Relaxed structures: C2/c Pd5B2(100) on P63/mmc WSe2(0001)

2 cells of Pd5B2(100) on 6 of WSe2(0001), with [001] along [1-100]; the film is strained by +4.3% and −0.3% in the plane and −1.6% along its normal. The learned potential PET-MAD placed the film on the substrate, for up to three pairs of terminations. DFT then relaxed up to 6 Å on each side of the interface, with the rest of the substrate held and the rest of the film rigid, and the same atoms of each slab alone.

The interface (16 B, 40 Pd, 48 Se and 24 W atoms), relaxed in r2SCAN+rVV10:
128
Lattice="0 5.7146 0 -9.8979 0 0 0 0 50.4" pbc="T T F"
Se -8.242 0.946 6.756
Se -4.942 0.946 6.756
Se -1.643 0.946 6.756
Se -9.892 3.803 6.756
Se -6.592 3.803 6.756
Se -3.293 3.803 6.756
W -9.894 1.898 8.42
W -6.595 1.898 8.42
W -3.296 1.898 8.42
W -8.245 4.755 8.42
W -4.945 4.755 8.42
W -1.646 4.755 8.42
Se -8.245 0.945 10.08
Se -4.945 0.945 10.08
Se -1.646 0.945 10.08
Se -9.894 3.803 10.08
Se -6.595 3.803 10.08
Se -3.296 3.803 10.08
Se -6.599 1.905 13.396
Se -3.299 1.905 13.396
Se 0 1.905 13.396
Se -8.248 4.762 13.396
Se -4.949 4.762 13.396
Se -1.65 4.762 13.396
W -8.248 0.952 15.062
W -4.949 0.952 15.062
W -1.65 0.952 15.062
W -6.599 3.81 15.062
W -3.299 3.81 15.062
W 0 3.81 15.062
Se -6.599 1.905 16.729
Se -3.299 1.905 16.729
Se 0 1.905 16.729
Se -8.248 4.762 16.729
Se -4.949 4.762 16.729
Se -1.65 4.762 16.729
Se -8.248 0.952 19.938
Se -4.949 0.952 19.938
Se -1.65 0.952 19.938
Se -6.599 3.81 19.938
Se -3.299 3.81 19.938
Se 0 3.81 19.938
W -6.599 1.905 21.604
W -3.299 1.905 21.604
W 0 1.905 21.604
W -8.248 4.762 21.604
W -4.949 4.762 21.604
W -1.65 4.762 21.604
Se -8.248 0.952 23.27
Se -4.949 0.952 23.27
Se -1.65 0.952 23.27
Se -6.599 3.81 23.27
Se -3.299 3.81 23.27
Se 0 3.81 23.27
Se -3.316 1.85 26.543
Se -6.627 1.86 26.516
Se -0.026 1.851 26.546
Se -8.273 4.708 26.537
Se -4.979 4.704 26.545
Se -1.671 4.719 26.522
W -8.255 0.904 28.195
W -4.994 0.914 28.191
W -1.668 0.88 28.214
W -6.638 3.736 28.208
W -3.301 3.767 28.195
W -0.036 3.77 28.198
Se -4.97 4.712 29.84
Se -6.626 1.851 29.894
Se -3.336 1.857 29.851
Se -0.004 1.859 29.865
Se -8.29 4.718 29.878
Se -1.668 4.709 29.901
Pd -8.939 1.84 32.237
Pd -9.509 4.694 32.224
Pd -3.868 1.756 32.279
Pd -4.666 4.622 32.284
B -5.249 0.605 33.541
B -0.31 0.623 33.54
Pd -6.347 2.578 33.517
B -8.232 3.487 33.544
B -3.297 3.457 33.532
Pd -2.193 5.432 33.53
Pd -1.39 2.602 33.57
Pd -7.159 5.461 33.555
Pd -8.891 1.774 34.861
Pd -3.973 1.812 34.877
Pd -9.549 4.632 34.86
Pd -4.572 4.667 34.877
Pd -1.383 0.925 35.949
Pd -7.159 3.784 35.942
Pd -6.334 0.924 35.971
Pd -2.213 3.779 35.979
B -5.326 2.845 36.343
B -0.361 2.845 36.317
B -8.183 5.701 36.32
B -3.219 5.703 36.338
Pd -8.897 1.595 37.516
Pd -3.948 1.595 37.516
Pd -9.544 4.453 37.517
Pd -4.595 4.453 37.517
Pd -6.422 2.542 38.419
Pd -1.473 2.542 38.419
Pd -7.071 5.401 38.419
Pd -2.122 5.401 38.419
B -7.903 1.329 39.396
B -2.954 1.329 39.396
B -5.598 4.186 39.396
B -0.649 4.186 39.396
Pd -9.416 0.076 40.18
Pd -4.467 0.076 40.18
Pd -9.033 2.932 40.182
Pd -4.084 2.932 40.182
Pd -6.631 1.725 41.022
Pd -1.682 1.725 41.022
Pd -6.872 4.583 41.023
Pd -1.923 4.583 41.023
B -5.807 0.277 42.408
B -0.858 0.277 42.408
B -7.704 3.136 42.406
B -2.755 3.136 42.406
Pd -8.911 1.248 42.668
Pd -3.962 1.248 42.668
Pd -9.551 4.103 42.668
Pd -4.602 4.103 42.668
Pd -6.424 2.101 43.645
Pd -1.475 2.101 43.645
Pd -7.093 4.958 43.644
Pd -2.144 4.958 43.644

The strained slab of C2/c Pd5B2(100) alone (16 B and 40 Pd atoms), relaxed in r2SCAN+rVV10:
56
Lattice="0 5.7146 0 -9.8979 0 0 0 0 25.6" pbc="T T F"
Pd -8.9 2.011 7.133
Pd -3.951 2.013 7.133
Pd -9.551 4.869 7.134
Pd -4.603 4.871 7.134
Pd -7.077 0.004 8.093
Pd -2.128 0.004 8.091
Pd -6.424 2.861 8.093
Pd -1.475 2.861 8.092
B -5.248 0.99 8.385
B -0.3 0.991 8.386
B -8.252 3.848 8.384
B -3.303 3.848 8.382
Pd -9.117 2.406 9.746
Pd -4.167 2.406 9.745
Pd -9.328 5.263 9.746
Pd -4.378 5.263 9.746
Pd -6.555 1.191 10.564
Pd -1.608 1.192 10.562
Pd -6.938 4.048 10.565
Pd -1.987 4.049 10.564
B -5.452 2.793 11.362
B -0.504 2.793 11.363
B -8.04 5.65 11.362
B -3.09 5.65 11.362
Pd -8.896 1.568 12.35
Pd -3.947 1.568 12.35
Pd -9.543 4.426 12.351
Pd -4.594 4.426 12.351
Pd -6.421 2.515 13.252
Pd -1.472 2.515 13.252
Pd -7.07 5.374 13.253
Pd -2.121 5.374 13.253
B -7.902 1.302 14.229
B -2.953 1.302 14.229
B -5.597 4.159 14.23
B -0.648 4.159 14.23
Pd -9.415 0.049 15.014
Pd -4.466 0.049 15.014
Pd -9.032 2.905 15.015
Pd -4.083 2.905 15.015
Pd -6.63 1.698 15.856
Pd -1.681 1.698 15.856
Pd -6.871 4.556 15.856
Pd -1.922 4.556 15.856
B -5.806 0.25 17.242
B -0.857 0.25 17.242
B -7.703 3.109 17.24
B -2.754 3.109 17.24
Pd -8.91 1.221 17.502
Pd -3.961 1.221 17.502
Pd -9.55 4.076 17.501
Pd -4.601 4.076 17.501
Pd -6.423 2.075 18.479
Pd -1.474 2.075 18.479
Pd -7.092 4.931 18.478
Pd -2.143 4.931 18.478

The interface (16 B, 40 Pd, 48 Se and 24 W atoms), relaxed in r2SCAN+rVV10:
128
Lattice="0 5.7146 0 -9.8979 0 0 0 0 50.4" pbc="T T F"
Se -8.242 0.946 6.918
Se -4.942 0.946 6.918
Se -1.643 0.946 6.918
Se -9.892 3.803 6.918
Se -6.592 3.803 6.918
Se -3.293 3.803 6.918
W -9.894 1.898 8.581
W -6.595 1.898 8.581
W -3.296 1.898 8.581
W -8.245 4.755 8.581
W -4.945 4.755 8.581
W -1.646 4.755 8.581
Se -8.245 0.945 10.241
Se -4.945 0.945 10.241
Se -1.646 0.945 10.241
Se -9.894 3.803 10.241
Se -6.595 3.803 10.241
Se -3.296 3.803 10.241
Se -6.599 1.905 13.557
Se -3.299 1.905 13.557
Se 0 1.905 13.557
Se -8.248 4.762 13.557
Se -4.949 4.762 13.557
Se -1.65 4.762 13.557
W -8.248 0.952 15.224
W -4.949 0.952 15.224
W -1.65 0.952 15.224
W -6.599 3.81 15.224
W -3.299 3.81 15.224
W 0 3.81 15.224
Se -6.599 1.905 16.89
Se -3.299 1.905 16.89
Se 0 1.905 16.89
Se -8.248 4.762 16.89
Se -4.949 4.762 16.89
Se -1.65 4.762 16.89
Se -8.248 0.952 20.099
Se -4.949 0.952 20.099
Se -1.65 0.952 20.099
Se -6.599 3.81 20.099
Se -3.299 3.81 20.099
Se 0 3.81 20.099
W -6.599 1.905 21.765
W -3.299 1.905 21.765
W 0 1.905 21.765
W -8.248 4.762 21.765
W -4.949 4.762 21.765
W -1.65 4.762 21.765
Se -8.248 0.952 23.432
Se -4.949 0.952 23.432
Se -1.65 0.952 23.432
Se -6.599 3.81 23.432
Se -3.299 3.81 23.432
Se 0 3.81 23.432
Se -6.639 1.705 26.709
Se -3.338 1.698 26.704
Se -0.033 1.699 26.731
Se -8.288 4.559 26.731
Se -4.994 4.557 26.717
Se -1.686 4.559 26.695
W -1.699 0.727 28.375
W -8.267 0.751 28.395
W -4.993 0.759 28.374
W -6.639 3.587 28.39
W -3.325 3.606 28.366
W -0.058 3.617 28.386
Se -3.338 1.699 30.043
Se -0.045 1.692 30.037
Se -4.98 4.549 30.028
Se -6.63 1.702 30.084
Se -8.298 4.553 30.061
Se -1.7 4.561 30.072
Pd -4.434 1.338 32.43
Pd -9.45 1.395 32.483
Pd -4.295 4.195 32.463
Pd -9.151 4.252 32.476
Pd -6.872 2.664 33.067
Pd -1.968 2.699 33.105
Pd -1.851 5.524 33.058
Pd -6.758 5.564 33.117
B -8.121 1.206 33.981
B -3.159 1.184 33.971
B -5.59 4.047 33.992
B -0.603 4.059 33.96
Pd -4.468 2.547 34.97
Pd -9.412 2.574 34.991
Pd -9.23 5.433 34.989
Pd -4.275 5.41 34.978
Pd -6.926 1.153 35.716
Pd -1.976 1.153 35.707
Pd -6.774 4.003 35.715
Pd -1.816 4.016 35.701
B -5.807 2.643 36.982
B -0.857 2.645 36.958
B -7.9 5.5 36.965
B -2.941 5.499 36.969
Pd -9.697 0.838 37.414
Pd -4.744 0.832 37.407
Pd -8.957 3.695 37.414
Pd -4.002 3.688 37.402
Pd -7.201 1.624 38.417
Pd -2.252 1.624 38.417
Pd -6.499 4.479 38.414
Pd -1.55 4.479 38.414
Pd -9.783 2.462 39.671
Pd -4.834 2.462 39.671
Pd -8.863 5.318 39.671
Pd -3.914 5.318 39.671
B -5.845 0.505 39.757
B -0.896 0.505 39.757
B -7.855 3.363 39.764
B -2.906 3.363 39.764
Pd -7.254 1.756 41.042
Pd -2.305 1.756 41.042
Pd -6.439 4.614 41.039
Pd -1.49 4.614 41.039
Pd -9.752 0.902 42.21
Pd -4.803 0.902 42.21
Pd -8.889 3.76 42.21
Pd -3.94 3.76 42.21
B -8.145 1.981 42.986
B -3.196 1.981 42.986
B -5.549 4.837 42.986
B -0.6 4.837 42.986
Pd -7.363 0.078 43.411
Pd -2.414 0.078 43.411
Pd -6.329 2.936 43.411
Pd -1.38 2.936 43.411

The strained slab of C2/c Pd5B2(100) alone (16 B and 40 Pd atoms), relaxed in r2SCAN+rVV10:
56
Lattice="0 5.7146 0 -9.8979 0 0 0 0 24" pbc="T T F"
Pd -9.453 0.887 6.532
Pd -4.503 0.887 6.532
Pd -9.25 3.744 6.531
Pd -4.301 3.744 6.531
Pd -6.9 2.312 7.132
Pd -1.951 2.313 7.132
Pd -6.854 5.17 7.132
Pd -1.905 5.17 7.131
B -8.146 0.874 8.008
B -3.197 0.874 8.008
B -5.607 3.732 8.008
B -0.658 3.732 8.007
Pd -9.464 2.225 9.021
Pd -4.516 2.225 9.021
Pd -9.238 5.082 9.021
Pd -4.289 5.082 9.021
Pd -6.979 0.873 9.766
Pd -2.03 0.873 9.766
Pd -6.775 3.73 9.764
Pd -1.826 3.731 9.764
B -5.826 2.347 11.008
B -0.877 2.348 11.008
B -7.925 5.205 11.011
B -2.976 5.204 11.01
Pd -9.727 0.528 11.445
Pd -4.778 0.528 11.445
Pd -8.973 3.385 11.444
Pd -4.024 3.385 11.444
Pd -7.226 1.325 12.464
Pd -2.277 1.325 12.464
Pd -6.524 4.18 12.461
Pd -1.575 4.18 12.461
Pd -9.808 2.163 13.718
Pd -4.859 2.163 13.718
Pd -8.888 5.019 13.718
Pd -3.939 5.019 13.718
B -5.869 0.207 13.804
B -0.92 0.207 13.804
B -7.879 3.064 13.811
B -2.93 3.064 13.811
Pd -7.279 1.457 15.088
Pd -2.33 1.457 15.088
Pd -6.464 4.315 15.086
Pd -1.515 4.315 15.086
Pd -9.776 0.604 16.257
Pd -4.827 0.604 16.257
Pd -8.914 3.461 16.257
Pd -3.965 3.461 16.257
B -8.169 1.682 17.033
B -3.22 1.682 17.033
B -5.574 4.538 17.033
B -0.625 4.538 17.033
Pd -6.354 2.637 17.458
Pd -1.405 2.637 17.458
Pd -7.388 5.494 17.458
Pd -2.439 5.494 17.458

The interface (16 B, 40 Pd, 48 Se and 24 W atoms), relaxed in r2SCAN+rVV10:
128
Lattice="0 5.7146 0 -9.8979 0 0 0 0 50.4" pbc="T T F"
Se -8.242 0.946 6.804
Se -4.942 0.946 6.804
Se -1.643 0.946 6.804
Se -9.892 3.803 6.804
Se -6.592 3.803 6.804
Se -3.293 3.803 6.804
W -9.894 1.898 8.468
W -6.595 1.898 8.468
W -3.296 1.898 8.468
W -8.245 4.755 8.468
W -4.945 4.755 8.468
W -1.646 4.755 8.468
Se -8.245 0.945 10.128
Se -4.945 0.945 10.128
Se -1.646 0.945 10.128
Se -9.894 3.803 10.128
Se -6.595 3.803 10.128
Se -3.296 3.803 10.128
Se -6.599 1.905 13.444
Se -3.299 1.905 13.444
Se 0 1.905 13.444
Se -8.248 4.762 13.444
Se -4.949 4.762 13.444
Se -1.65 4.762 13.444
W -8.248 0.952 15.111
W -4.949 0.952 15.111
W -1.65 0.952 15.111
W -6.599 3.81 15.111
W -3.299 3.81 15.111
W 0 3.81 15.111
Se -6.599 1.905 16.777
Se -3.299 1.905 16.777
Se 0 1.905 16.777
Se -8.248 4.762 16.777
Se -4.949 4.762 16.777
Se -1.65 4.762 16.777
Se -8.248 0.952 19.986
Se -4.949 0.952 19.986
Se -1.65 0.952 19.986
Se -6.599 3.81 19.986
Se -3.299 3.81 19.986
Se 0 3.81 19.986
W -6.599 1.905 21.652
W -3.299 1.905 21.652
W 0 1.905 21.652
W -8.248 4.762 21.652
W -4.949 4.762 21.652
W -1.65 4.762 21.652
Se -8.248 0.952 23.319
Se -4.949 0.952 23.319
Se -1.65 0.952 23.319
Se -6.599 3.81 23.319
Se -3.299 3.81 23.319
Se 0 3.81 23.319
Se -6.592 1.894 26.539
Se -4.936 4.745 26.538
Se -9.891 1.896 26.586
Se -3.271 1.889 26.561
Se -8.242 4.745 26.578
Se -1.625 4.761 26.568
W -8.222 0.947 28.228
W -4.945 0.938 28.201
W -6.571 3.786 28.219
W -3.287 3.807 28.211
W -1.64 0.933 28.254
W -9.895 3.8 28.251
Se -9.864 1.891 29.915
Se -6.57 1.887 29.887
Se -3.324 1.906 29.884
Se -1.665 4.744 29.92
Se -8.219 4.753 29.89
Se -4.923 4.76 29.875
Pd -9.323 1.919 32.436
Pd -4.253 1.982 32.379
Pd -8.29 4.785 32.422
Pd -3.33 4.826 32.412
B -7.515 0.981 32.946
B -2.526 0.994 32.996
B -0.163 3.83 32.975
B -5.108 3.859 32.966
Pd -6.676 2.735 33.72
Pd -5.912 5.625 33.724
Pd -1.749 2.765 33.782
Pd -0.973 5.589 33.777
Pd -8.423 0.807 34.843
Pd -3.491 0.818 34.849
Pd -9.114 3.661 34.848
Pd -4.198 3.674 34.85
B -7.774 2.386 36.163
B -2.822 2.394 36.168
B -9.79 5.243 36.155
B -4.847 5.251 36.172
Pd -5.864 1.5 36.261
Pd -0.915 1.495 36.265
Pd -6.753 4.356 36.255
Pd -1.806 4.355 36.273
Pd -8.432 0.657 37.489
Pd -3.483 0.657 37.489
Pd -9.134 3.513 37.492
Pd -4.185 3.513 37.492
Pd -6.757 2.716 38.676
Pd -1.808 2.716 38.676
Pd -5.859 5.573 38.676
Pd -0.91 5.573 38.676
B -9.794 1.776 38.962
B -4.845 1.776 38.962
B -7.775 4.633 38.955
B -2.826 4.633 38.955
Pd -8.492 0.51 40.175
Pd -3.543 0.51 40.175
Pd -9.071 3.369 40.176
Pd -4.122 3.369 40.176
Pd -6.035 1.509 41.015
Pd -1.086 1.509 41.015
Pd -6.577 4.368 41.016
Pd -1.628 4.368 41.016
B -7.253 0.143 42.371
B -2.304 0.143 42.371
B -5.367 3 42.371
B -0.418 3 42.371
Pd -8.423 2.098 42.59
Pd -3.474 2.098 42.59
Pd -9.144 4.956 42.59
Pd -4.195 4.956 42.59
Pd -5.986 1.197 43.629
Pd -1.036 1.197 43.629
Pd -6.636 4.054 43.629
Pd -1.687 4.054 43.629

The strained slab of C2/c Pd5B2(100) alone (16 B and 40 Pd atoms), relaxed in r2SCAN+rVV10:
56
Lattice="0 5.7146 0 -9.8979 0 0 0 0 25.6" pbc="T T F"
Pd -9.312 1.929 7.246
Pd -4.36 1.929 7.245
Pd -8.283 4.786 7.245
Pd -3.332 4.786 7.246
B -7.504 0.999 7.647
B -2.553 0.999 7.649
B -5.139 3.856 7.648
B -0.192 3.856 7.65
Pd -6.737 2.776 8.437
Pd -1.788 2.776 8.441
Pd -5.906 5.634 8.436
Pd -0.957 5.633 8.44
Pd -8.387 0.769 9.595
Pd -3.44 0.769 9.595
Pd -9.204 3.626 9.597
Pd -4.256 3.627 9.597
B -7.782 2.376 10.9
B -2.834 2.377 10.897
B -9.808 5.234 10.898
B -4.86 5.234 10.902
Pd -5.862 1.487 10.97
Pd -0.913 1.487 10.972
Pd -6.781 4.345 10.971
Pd -1.831 4.344 10.973
Pd -8.444 0.642 12.227
Pd -3.495 0.642 12.227
Pd -9.146 3.497 12.23
Pd -4.197 3.497 12.23
Pd -6.769 2.701 13.414
Pd -1.82 2.701 13.414
Pd -5.871 5.558 13.415
Pd -0.922 5.558 13.415
B -9.806 1.76 13.7
B -4.857 1.76 13.7
B -7.786 4.618 13.693
B -2.837 4.618 13.693
Pd -8.503 0.494 14.913
Pd -3.554 0.494 14.913
Pd -9.083 3.353 14.914
Pd -4.134 3.353 14.914
Pd -6.046 1.493 15.753
Pd -1.097 1.493 15.753
Pd -6.589 4.353 15.754
Pd -1.64 4.353 15.754
B -7.264 0.128 17.11
B -2.315 0.128 17.11
B -5.379 2.985 17.109
B -0.43 2.985 17.109
Pd -8.435 2.082 17.328
Pd -3.486 2.082 17.328
Pd -9.155 4.94 17.328
Pd -4.207 4.94 17.328
Pd -5.997 1.181 18.368
Pd -1.048 1.181 18.368
Pd -6.648 4.039 18.368
Pd -1.699 4.039 18.368
